Relaxed structures from a DFT study of the fcc Rh(111) / D022 Al3Nb(112) junction

They can include metastable forms and reference structures, such as a clean host or a free molecule. Learned potentials proposed many of the starting structures, and made any amorphous part.

The stack (45 Al, 15 Nb and 65 Rh atoms), relaxed in r2SCAN under constraints:
125
Lattice="7.2686 0 0 2.7571 11.2757 0 0 0 34" pbc="T T F"
Rh 3.025 0.56 6.5
Rh 0.441 1.427 6.5
Rh 5.126 2.295 6.5
Rh 2.543 3.162 6.5
Rh 7.228 4.029 6.5
Rh 4.644 4.897 6.5
Rh 2.061 5.764 6.5
Rh 6.746 6.631 6.5
Rh 4.162 7.499 6.5
Rh 8.847 8.366 6.5
Rh 6.264 9.234 6.5
Rh 3.68 10.101 6.5
Rh 8.365 10.968 6.5
Rh 1.483 0.274 8.689
Rh 6.168 1.142 8.689
Rh 3.584 2.009 8.689
Rh 1.001 2.877 8.689
Rh 5.686 3.744 8.689
Rh 3.102 4.611 8.689
Rh 7.787 5.479 8.689
Rh 5.204 6.346 8.689
Rh 2.62 7.213 8.689
Rh 7.305 8.081 8.689
Rh 4.722 8.948 8.689
Rh 9.407 9.815 8.689
Rh 6.823 10.683 8.689
Rh 6.733 2.594 10.841
Rh 4.142 3.455 10.842
Rh 6.246 5.193 10.849
Rh 3.659 6.065 10.841
Rh 8.351 6.918 10.847
Rh 5.778 7.795 10.844
Rh 3.181 8.666 10.844
Rh 9.968 11.268 10.845
Rh 4.625 0.853 10.856
Rh 2.047 1.721 10.86
Rh 1.571 4.319 10.858
Rh 7.867 9.532 10.853
Rh 5.285 10.395 10.856
Rh 0.502 1.453 13.034
Rh 5.192 2.319 13.02
Rh 7.315 4.038 13.045
Rh 4.672 4.925 13.017
Rh 2.127 5.772 13.047
Rh 4.254 7.522 13.006
Rh 8.915 8.363 13.025
Rh 6.34 9.241 13.049
Rh 8.437 10.988 13.042
Rh 3.082 0.565 13.06
Rh 2.598 3.148 13.069
Rh 6.789 6.624 13.051
Rh 3.723 10.121 13.051
Rh 5.736 3.805 15.102
Rh 1.501 0.257 15.246
Rh 2.742 7.228 15.197
Rh 7.379 8.026 15.224
Rh 4.802 9.008 15.235
Rh 9.402 9.8 15.25
Rh 6.238 1.168 15.273
Rh 3.716 1.97 15.282
Rh 3.125 4.577 15.263
Rh 7.849 5.494 15.307
Rh 6.881 10.64 15.324
Rh 5.216 6.373 15.36
Rh 1.075 2.878 15.452
Al 0.497 1.402 17.331
Al 5.07 0.604 17.401
Al 3.983 5.354 17.38
Al 6.577 6.241 17.397
Al 4.566 8.034 17.437
Al 7.278 9.109 17.379
Al 3.074 2.532 17.49
Nb 5.81 3.273 17.472
Al 1.228 4.38 17.451
Nb 1.859 7.138 17.495
Nb 5.249 10.849 17.514
Al 2.687 9.953 17.562
Al 7.551 3.224 19.727
Nb 2.931 4.197 19.728
Al 5.594 5.106 19.718
Al 3.622 7.001 19.737
Nb 6.278 7.939 19.741
Nb 6.852 0.419 19.755
Al 2.228 1.339 19.751
Al 4.869 2.274 19.753
Al 8.226 6.057 19.769
Al 8.912 8.872 19.77
Al 4.314 9.8 19.789
Al 6.967 10.757 19.754
Al 1.99 3.093 22.043
Al 4.653 4.039 22.042
Nb 7.299 4.975 22.046
Al 5.331 6.847 22.045
Al 1.309 0.281 22.059
Nb 3.956 1.221 22.058
Al 6.603 2.162 22.05
Al 2.677 5.92 22.056
Al 7.99 7.795 22.057
Nb 3.374 8.732 22.061
Al 6.022 9.675 22.059
Al 8.673 10.612 22.056
Al 3.025 0.146 24.357
Al 5.682 1.089 24.355
Nb 1.062 2.026 24.357
Al 3.711 2.963 24.359
Al 6.367 3.905 24.357
Al 1.755 4.847 24.355
Nb 4.404 5.784 24.357
Al 7.052 6.721 24.359
Al 2.441 7.664 24.357
Al 5.097 8.606 24.355
Nb 7.746 9.543 24.357
Al 3.126 10.48 24.359
Al 4.729 0.001 26.655
Al 7.386 0.943 26.653
Al 2.774 1.886 26.651
Nb 5.422 2.823 26.653
Al 8.071 3.76 26.655
Al 3.459 4.702 26.653
Al 6.116 5.644 26.651
Nb 8.764 6.581 26.653
Al 4.144 7.518 26.655
Al 6.801 8.461 26.653
Al 9.458 9.403 26.651
Nb 4.838 10.34 26.653

The stack (45 Al, 15 Nb and 65 Rh atoms), relaxed in r2SCAN under constraints:
125
Lattice="7.2686 0 0 2.7571 11.2757 0 0 0 34" pbc="T T F"
Rh 3.025 0.56 6.5
Rh 0.441 1.427 6.5
Rh 5.126 2.295 6.5
Rh 2.543 3.162 6.5
Rh 7.228 4.029 6.5
Rh 4.644 4.897 6.5
Rh 2.061 5.764 6.5
Rh 6.746 6.631 6.5
Rh 4.162 7.499 6.5
Rh 8.847 8.366 6.5
Rh 6.264 9.234 6.5
Rh 3.68 10.101 6.5
Rh 8.365 10.968 6.5
Rh 1.483 0.274 8.689
Rh 6.168 1.142 8.689
Rh 3.584 2.009 8.689
Rh 1.001 2.877 8.689
Rh 5.686 3.744 8.689
Rh 3.102 4.611 8.689
Rh 7.787 5.479 8.689
Rh 5.204 6.346 8.689
Rh 2.62 7.213 8.689
Rh 7.305 8.081 8.689
Rh 4.722 8.948 8.689
Rh 9.407 9.815 8.689
Rh 6.823 10.683 8.689
Rh 6.731 2.595 10.844
Rh 6.252 5.195 10.844
Rh 3.66 6.059 10.845
Rh 3.177 8.666 10.84
Rh 7.868 9.521 10.842
Rh 5.296 10.396 10.847
Rh 9.968 11.269 10.842
Rh 4.625 0.86 10.85
Rh 2.045 1.72 10.857
Rh 4.144 3.458 10.854
Rh 1.567 4.325 10.86
Rh 8.354 6.92 10.86
Rh 5.763 7.793 10.853
Rh 5.201 2.32 13.03
Rh 7.298 4.049 13.036
Rh 4.712 4.925 13.032
Rh 4.188 7.528 13.023
Rh 8.911 8.378 13.033
Rh 6.306 9.222 13.049
Rh 3.775 10.122 13.008
Rh 8.422 10.971 13.018
Rh 3.093 0.566 13.055
Rh 0.479 1.44 13.052
Rh 2.608 3.164 13.05
Rh 2.121 5.754 13.075
Rh 6.816 6.636 13.057
Rh 9.53 9.848 15.146
Rh 1.04 2.842 15.235
Rh 5.228 6.407 15.153
Rh 6.9 10.622 15.227
Rh 1.548 0.33 15.26
Rh 6.14 1.134 15.27
Rh 3.649 1.964 15.307
Rh 5.774 3.78 15.262
Rh 3.22 4.568 15.269
Rh 2.621 7.194 15.281
Rh 7.378 8.077 15.293
Rh 7.855 5.462 15.416
Rh 4.761 8.98 15.379
Al 7.466 3.939 17.325
Al 4.265 0.395 17.386
Al 4.789 3.109 17.409
Al 8.19 6.907 17.426
Al 3.686 7.813 17.362
Al 6.25 8.777 17.395
Al 4.289 10.553 17.447
Al 6.937 1.184 17.51
Nb 2.2 2.123 17.511
Al 2.81 5.042 17.548
Nb 5.532 5.783 17.487
Nb 8.829 9.629 17.479
Al 7.266 5.745 19.731
Nb 2.643 6.713 19.734
Al 5.305 7.621 19.718
Al 3.334 9.511 19.727
Nb 5.991 10.461 19.733
Al 5.874 0.114 19.752
Al 1.269 1.046 19.781
Al 3.921 2.002 19.754
Nb 6.567 2.932 19.752
Al 1.935 3.856 19.765
Al 4.586 4.787 19.765
Al 7.933 8.571 19.76
Al 1.703 5.611 22.045
Al 4.367 6.557 22.044
Nb 7.012 7.494 22.046
Al 5.045 9.365 22.041
Al 7.704 10.313 22.049
Al 2.977 0.916 22.057
Al 5.629 1.851 22.052
Al 1.02 2.796 22.06
Nb 3.67 3.737 22.062
Al 6.317 4.678 22.05
Al 2.389 8.438 22.052
Nb 3.086 11.248 22.052
Nb 4.702 0.784 24.356
Al 7.35 1.721 24.358
Al 2.738 2.664 24.356
Al 5.395 3.606 24.354
Nb 8.043 4.543 24.356
Al 3.423 5.48 24.358
Al 6.08 6.422 24.356
Al 8.737 7.364 24.354
Nb 4.117 8.301 24.356
Al 6.765 9.238 24.358
Al 9.422 10.181 24.356
Al 4.81 11.123 24.354
Al 6.413 0.644 26.649
Al 2.487 4.403 26.649
Al 5.829 8.161 26.649
Nb 1.793 1.581 26.651
Al 4.442 2.518 26.653
Al 7.099 3.461 26.651
Nb 5.135 5.34 26.651
Al 7.784 6.277 26.653
Al 3.172 7.219 26.651
Nb 8.477 9.098 26.651
Al 3.857 10.036 26.653
Al 6.514 10.978 26.651

The stack (45 Al, 15 Nb and 65 Rh atoms), relaxed in r2SCAN under constraints:
125
Lattice="7.2686 0 0 2.7571 11.2757 0 0 0 34" pbc="T T F"
Rh 3.025 0.56 6.5
Rh 0.441 1.427 6.5
Rh 5.126 2.295 6.5
Rh 2.543 3.162 6.5
Rh 7.228 4.029 6.5
Rh 4.644 4.897 6.5
Rh 2.061 5.764 6.5
Rh 6.746 6.631 6.5
Rh 4.162 7.499 6.5
Rh 8.847 8.366 6.5
Rh 6.264 9.234 6.5
Rh 3.68 10.101 6.5
Rh 8.365 10.968 6.5
Rh 1.483 0.274 8.689
Rh 6.168 1.142 8.689
Rh 3.584 2.009 8.689
Rh 1.001 2.877 8.689
Rh 5.686 3.744 8.689
Rh 3.102 4.611 8.689
Rh 7.787 5.479 8.689
Rh 5.204 6.346 8.689
Rh 2.62 7.213 8.689
Rh 7.305 8.081 8.689
Rh 4.722 8.948 8.689
Rh 9.407 9.815 8.689
Rh 6.823 10.683 8.689
Rh 2.046 1.728 10.84
Rh 6.727 2.586 10.839
Rh 1.563 4.328 10.845
Rh 6.243 5.198 10.843
Rh 8.36 6.93 10.843
Rh 5.765 7.798 10.847
Rh 5.281 10.4 10.846
Rh 4.627 0.853 10.859
Rh 4.158 3.453 10.855
Rh 3.666 6.051 10.852
Rh 3.186 8.664 10.855
Rh 7.869 9.529 10.854
Rh 9.966 11.259 10.856
Rh 3.072 0.59 13.031
Rh 0.501 1.446 13.012
Rh 2.641 3.177 13.031
Rh 7.262 4.054 13.012
Rh 6.834 6.658 13.011
Rh 4.235 7.494 13.031
Rh 8.928 8.377 13.044
Rh 6.316 9.258 13.048
Rh 5.174 2.281 13.062
Rh 4.711 4.903 13.059
Rh 2.104 5.764 13.053
Rh 3.748 10.113 13.053
Rh 8.417 10.974 13.064
Rh 1.08 2.928 15.074
Rh 5.314 6.339 15.245
Rh 2.69 7.166 15.223
Rh 7.395 8.142 15.232
Rh 4.748 8.925 15.237
Rh 6.828 10.691 15.242
Rh 1.526 0.289 15.283
Rh 6.287 1.11 15.282
Rh 5.746 3.695 15.254
Rh 3.16 4.646 15.314
Rh 7.776 5.495 15.341
Rh 9.461 9.783 15.342
Rh 3.657 2.032 15.451
Al 2.923 0.627 17.337
Al 5.487 1.731 17.447
Al 6.372 4.609 17.392
Al 1.735 5.426 17.417
Al 6.94 7.26 17.434
Al 2.358 8.264 17.364
Al 2.966 11.094 17.401
Nb 0.914 2.508 17.463
Al 3.632 3.556 17.468
Nb 4.264 6.363 17.507
Nb 7.643 10.033 17.515
Al 5.039 9.186 17.591
Al 4.624 0.553 19.74
Al 7.258 1.49 19.748
Al 2.669 2.436 19.726
Nb 5.324 3.407 19.728
Al 7.981 4.323 19.725
Al 6.012 6.217 19.749
Nb 8.668 7.146 19.749
Al 3.353 5.267 19.775
Al 4.029 8.08 19.78
Al 6.701 9.006 19.792
Al 9.36 9.966 19.753
Nb 4.732 10.913 19.753
Al 4.381 2.303 22.043
Al 7.043 3.25 22.044
Nb 2.421 4.185 22.047
Nb 6.347 0.434 22.055
Al 1.723 1.375 22.052
Al 5.068 5.13 22.059
Al 7.722 6.059 22.051
Al 3.112 7.006 22.062
Nb 5.764 7.945 22.067
Al 8.414 8.887 22.061
Al 3.795 9.825 22.057
Al 6.458 10.769 22.057
Al 0.804 0.3 24.357
Nb 3.452 1.237 24.359
Al 6.101 2.175 24.361
Al 1.489 3.117 24.359
Al 4.146 4.059 24.357
Nb 6.794 4.996 24.359
Al 2.174 5.933 24.361
Al 4.831 6.875 24.359
Al 7.488 7.818 24.357
Nb 2.868 8.755 24.359
Al 5.516 9.692 24.361
Al 8.173 10.634 24.359
Al 2.508 0.155 26.654
Al 5.164 1.097 26.652
Nb 0.544 2.034 26.654
Al 3.193 2.972 26.656
Al 5.849 3.914 26.654
Al 1.238 4.856 26.652
Nb 3.886 5.793 26.654
Al 6.535 6.73 26.656
Al 1.923 7.672 26.654
Al 4.579 8.615 26.652
Nb 7.228 9.552 26.654
Al 2.608 10.489 26.656

The stack (45 Al, 15 Nb and 64 Rh atoms), relaxed in r2SCAN under constraints:
124
Lattice="7.2686 0 0 2.7571 11.2757 0 0 0 34" pbc="T T F"
Rh 3.025 0.56 6.5
Rh 0.441 1.427 6.5
Rh 5.126 2.295 6.5
Rh 2.543 3.162 6.5
Rh 7.228 4.029 6.5
Rh 4.644 4.897 6.5
Rh 2.061 5.764 6.5
Rh 6.746 6.631 6.5
Rh 4.162 7.499 6.5
Rh 8.847 8.366 6.5
Rh 6.264 9.234 6.5
Rh 3.68 10.101 6.5
Rh 8.365 10.968 6.5
Rh 1.483 0.274 8.689
Rh 6.168 1.142 8.689
Rh 3.584 2.009 8.689
Rh 1.001 2.877 8.689
Rh 5.686 3.744 8.689
Rh 3.102 4.611 8.689
Rh 7.787 5.479 8.689
Rh 5.204 6.346 8.689
Rh 2.62 7.213 8.689
Rh 7.305 8.081 8.689
Rh 4.722 8.948 8.689
Rh 9.407 9.815 8.689
Rh 6.823 10.683 8.689
Rh 4.608 0.863 10.849
Rh 6.725 2.582 10.84
Rh 4.172 3.469 10.84
Rh 1.569 4.311 10.846
Rh 3.644 6.064 10.849
Rh 5.763 7.782 10.849
Rh 3.185 8.667 10.84
Rh 7.881 9.534 10.845
Rh 2.048 1.718 10.861
Rh 6.255 5.186 10.858
Rh 8.346 6.931 10.859
Rh 5.287 10.379 10.854
Rh 9.968 11.265 10.857
Rh 5.177 2.328 13.045
Rh 2.674 3.172 13.001
Rh 7.303 3.993 13.013
Rh 4.695 4.949 13.03
Rh 2.067 5.754 12.997
Rh 4.2 7.506 13.011
Rh 6.371 9.21 12.986
Rh 8.405 10.995 12.964
Rh 3.023 0.513 13.056
Rh 0.508 1.44 13.052
Rh 6.814 6.637 13.098
Rh 8.923 8.391 13.053
Rh 3.738 10.12 13.053
Rh 3.995 1.332 15.306
Rh 6.522 2.134 15.31
Rh 7.362 5.114 15.32
Rh 5.282 6.8 15.322
Rh 3.343 8.711 15.279
Rh 1.323 0.368 15.383
Rh 1.801 3.089 15.369
Rh 2.709 5.99 15.416
Rh 5.934 9.756 15.408
Rh 8.622 10.559 15.414
Rh 4.629 4.036 15.464
Rh 7.912 7.857 15.467
Al 3.618 2.758 17.307
Al 6.325 3.763 17.296
Al 3.12 10.287 17.26
Al 2.967 0.053 17.362
Al 0.969 1.857 17.415
Nb 1.709 4.668 17.445
Al 4.356 5.606 17.403
Al 7 6.534 17.357
Al 2.352 7.543 17.366
Nb 5.048 8.387 17.433
Al 7.649 9.399 17.418
Nb 5.63 0.869 17.451
Al 7.335 0.768 19.711
Nb 2.718 1.718 19.715
Al 5.367 2.656 19.685
Al 7.999 3.57 19.707
Al 3.408 4.531 19.716
Nb 6.058 5.473 19.716
Al 8.708 6.412 19.706
Al 4.077 7.328 19.712
Al 6.748 8.295 19.722
Nb 9.408 9.237 19.706
Al 4.782 10.171 19.691
Al 7.422 11.094 19.721
Al 1.775 0.632 22.013
Al 4.443 1.584 22.009
Nb 7.089 2.522 22.015
Al 2.463 3.461 22.019
Al 5.117 4.389 22.012
Al 7.782 5.339 22.012
Nb 3.162 6.28 22.019
Al 5.806 7.219 22.022
Al 8.464 8.153 22.014
Al 3.858 9.099 22.006
Nb 6.504 10.039 22.018
Al 9.148 10.977 22.019
Al 3.5 0.508 24.323
Al 6.156 1.45 24.321
Al 1.544 2.392 24.319
Nb 4.193 3.329 24.321
Al 6.842 4.266 24.323
Al 2.23 5.208 24.321
Al 4.886 6.151 24.319
Nb 7.535 7.088 24.321
Al 2.915 8.025 24.323
Al 5.571 8.967 24.321
Al 8.228 9.909 24.319
Nb 3.608 10.846 24.321
Nb 5.211 0.368 26.616
Al 0.591 1.305 26.618
Al 3.248 2.247 26.616
Al 5.905 3.189 26.614
Nb 1.285 4.126 26.616
Al 3.933 5.063 26.618
Al 6.59 6.005 26.616
Al 1.978 6.948 26.614
Nb 4.627 7.885 26.616
Al 7.275 8.822 26.618
Al 2.663 9.764 26.616
Al 5.32 10.706 26.614

One of the parted halves (65 Rh atoms), relaxed in r2SCAN with the first 26 atoms held:
65
Lattice="7.2686 0 0 2.7571 11.2757 0 0 0 34" pbc="T T F"
Rh 3.025 0.56 6.5
Rh 0.441 1.427 6.5
Rh 5.126 2.295 6.5
Rh 2.543 3.162 6.5
Rh 7.228 4.029 6.5
Rh 4.644 4.897 6.5
Rh 2.061 5.764 6.5
Rh 6.746 6.631 6.5
Rh 4.162 7.499 6.5
Rh 8.847 8.366 6.5
Rh 6.264 9.234 6.5
Rh 3.68 10.101 6.5
Rh 8.365 10.968 6.5
Rh 1.483 0.274 8.689
Rh 6.168 1.142 8.689
Rh 3.584 2.009 8.689
Rh 1.001 2.877 8.689
Rh 5.686 3.744 8.689
Rh 3.102 4.611 8.689
Rh 7.787 5.479 8.689
Rh 5.204 6.346 8.689
Rh 2.62 7.213 8.689
Rh 7.305 8.081 8.689
Rh 4.722 8.948 8.689
Rh 9.407 9.815 8.689
Rh 6.823 10.683 8.689
Rh 4.627 0.856 10.868
Rh 2.044 1.724 10.868
Rh 6.729 2.591 10.867
Rh 4.146 3.458 10.868
Rh 1.562 4.325 10.867
Rh 6.247 5.193 10.867
Rh 3.663 6.061 10.868
Rh 8.349 6.928 10.868
Rh 5.766 7.795 10.867
Rh 3.182 8.662 10.868
Rh 7.867 9.53 10.868
Rh 5.283 10.398 10.867
Rh 9.968 11.265 10.868
Rh 3.088 0.57 13.051
Rh 0.504 1.438 13.052
Rh 5.189 2.305 13.053
Rh 2.606 3.173 13.053
Rh 7.291 4.04 13.051
Rh 4.707 4.907 13.052
Rh 2.124 5.774 13.052
Rh 6.809 6.642 13.05
Rh 4.227 7.509 13.052
Rh 8.911 8.377 13.052
Rh 6.327 9.244 13.052
Rh 3.744 10.111 13.051
Rh 8.428 10.979 13.052
Rh 1.549 0.284 15.199
Rh 6.235 1.151 15.198
Rh 3.65 2.019 15.199
Rh 1.067 2.886 15.199
Rh 5.752 3.753 15.198
Rh 3.169 4.621 15.199
Rh 7.854 5.488 15.198
Rh 5.271 6.356 15.198
Rh 2.688 7.224 15.198
Rh 7.371 8.089 15.198
Rh 4.788 8.958 15.198
Rh 9.472 9.825 15.199
Rh 6.89 10.693 15.198

One of the parted halves (65 Rh atoms, net moment 12.5 μB), relaxed in r2SCAN with the first 26 atoms held:
65
Lattice="7.2686 0 0 2.7571 11.2757 0 0 0 34" pbc="T T F"
Rh 3.025 0.56 6.5
Rh 0.441 1.427 6.5
Rh 5.126 2.295 6.5
Rh 2.543 3.162 6.5
Rh 7.228 4.029 6.5
Rh 4.644 4.897 6.5
Rh 2.061 5.764 6.5
Rh 6.746 6.631 6.5
Rh 4.162 7.499 6.5
Rh 8.847 8.366 6.5
Rh 6.264 9.234 6.5
Rh 3.68 10.101 6.5
Rh 8.365 10.968 6.5
Rh 1.483 0.274 8.689
Rh 6.168 1.142 8.689
Rh 3.584 2.009 8.689
Rh 1.001 2.877 8.689
Rh 5.686 3.744 8.689
Rh 3.102 4.611 8.689
Rh 7.787 5.479 8.689
Rh 5.204 6.346 8.689
Rh 2.62 7.213 8.689
Rh 7.305 8.081 8.689
Rh 4.722 8.948 8.689
Rh 9.407 9.815 8.689
Rh 6.823 10.683 8.689
Rh 4.627 0.856 10.869
Rh 2.043 1.724 10.869
Rh 6.729 2.591 10.869
Rh 4.145 3.458 10.869
Rh 1.562 4.326 10.869
Rh 6.247 5.193 10.869
Rh 3.663 6.06 10.869
Rh 8.348 6.928 10.869
Rh 5.765 7.795 10.868
Rh 3.181 8.662 10.869
Rh 7.866 9.53 10.868
Rh 5.283 10.397 10.868
Rh 9.967 11.265 10.869
Rh 3.087 0.571 13.051
Rh 0.504 1.438 13.052
Rh 5.188 2.305 13.052
Rh 2.605 3.173 13.052
Rh 7.29 4.04 13.052
Rh 4.707 4.907 13.052
Rh 2.124 5.775 13.052
Rh 6.809 6.642 13.052
Rh 4.225 7.51 13.052
Rh 8.91 8.377 13.052
Rh 6.326 9.244 13.052
Rh 3.742 10.111 13.051
Rh 8.428 10.979 13.051
Rh 1.55 0.283 15.199
Rh 6.235 1.15 15.199
Rh 3.651 2.018 15.2
Rh 1.068 2.885 15.2
Rh 5.753 3.752 15.199
Rh 3.169 4.62 15.2
Rh 7.854 5.487 15.199
Rh 5.271 6.355 15.199
Rh 2.688 7.222 15.2
Rh 7.372 8.089 15.199
Rh 4.789 8.957 15.199
Rh 9.473 9.824 15.2
Rh 6.89 10.691 15.199

One of the parted halves (45 Al and 15 Nb atoms), relaxed in r2SCAN with the first 24 atoms held:
60
Lattice="7.2686 0 0 2.7571 11.2757 0 0 0 34" pbc="T T F"
Al 3.025 0.146 24.357
Al 5.682 1.089 24.355
Nb 1.062 2.026 24.357
Al 3.711 2.963 24.359
Al 6.367 3.905 24.357
Al 1.755 4.847 24.355
Nb 4.404 5.784 24.357
Al 7.052 6.721 24.359
Al 2.441 7.664 24.357
Al 5.097 8.606 24.355
Nb 7.746 9.543 24.357
Al 3.126 10.48 24.359
Al 4.729 0.001 26.655
Al 7.386 0.943 26.653
Al 2.774 1.886 26.651
Nb 5.422 2.823 26.653
Al 8.071 3.76 26.655
Al 3.459 4.702 26.653
Al 6.116 5.644 26.651
Nb 8.764 6.581 26.653
Al 4.144 7.518 26.655
Al 6.801 8.461 26.653
Al 9.458 9.403 26.651
Nb 4.838 10.34 26.653
Al 0.563 1.524 17.279
Al 3.905 5.284 17.279
Al 7.247 9.042 17.28
Al 5.136 0.623 17.466
Al 3.227 2.425 17.456
Nb 5.823 3.355 17.533
Al 1.209 4.381 17.465
Al 6.569 6.183 17.456
Nb 1.895 7.114 17.534
Al 4.551 8.14 17.466
Al 2.642 9.941 17.456
Nb 5.238 10.872 17.534
Nb 6.857 0.412 19.744
Al 2.231 1.34 19.736
Al 7.545 3.223 19.733
Nb 2.93 4.171 19.743
Al 5.573 5.099 19.736
Al 3.618 6.981 19.733
Nb 6.272 7.929 19.744
Al 8.915 8.857 19.736
Al 6.96 10.74 19.734
Al 4.881 2.275 19.769
Al 8.223 6.034 19.769
Al 4.296 9.792 19.769
Al 1.309 0.278 22.049
Al 1.989 3.091 22.043
Al 4.651 4.036 22.049
Al 5.331 6.849 22.043
Al 7.993 7.795 22.049
Al 8.673 10.608 22.044
Nb 3.957 1.216 22.064
Al 6.605 2.156 22.052
Nb 7.299 4.974 22.064
Al 2.678 5.915 22.052
Nb 3.372 8.733 22.064
Al 6.02 9.673 22.052
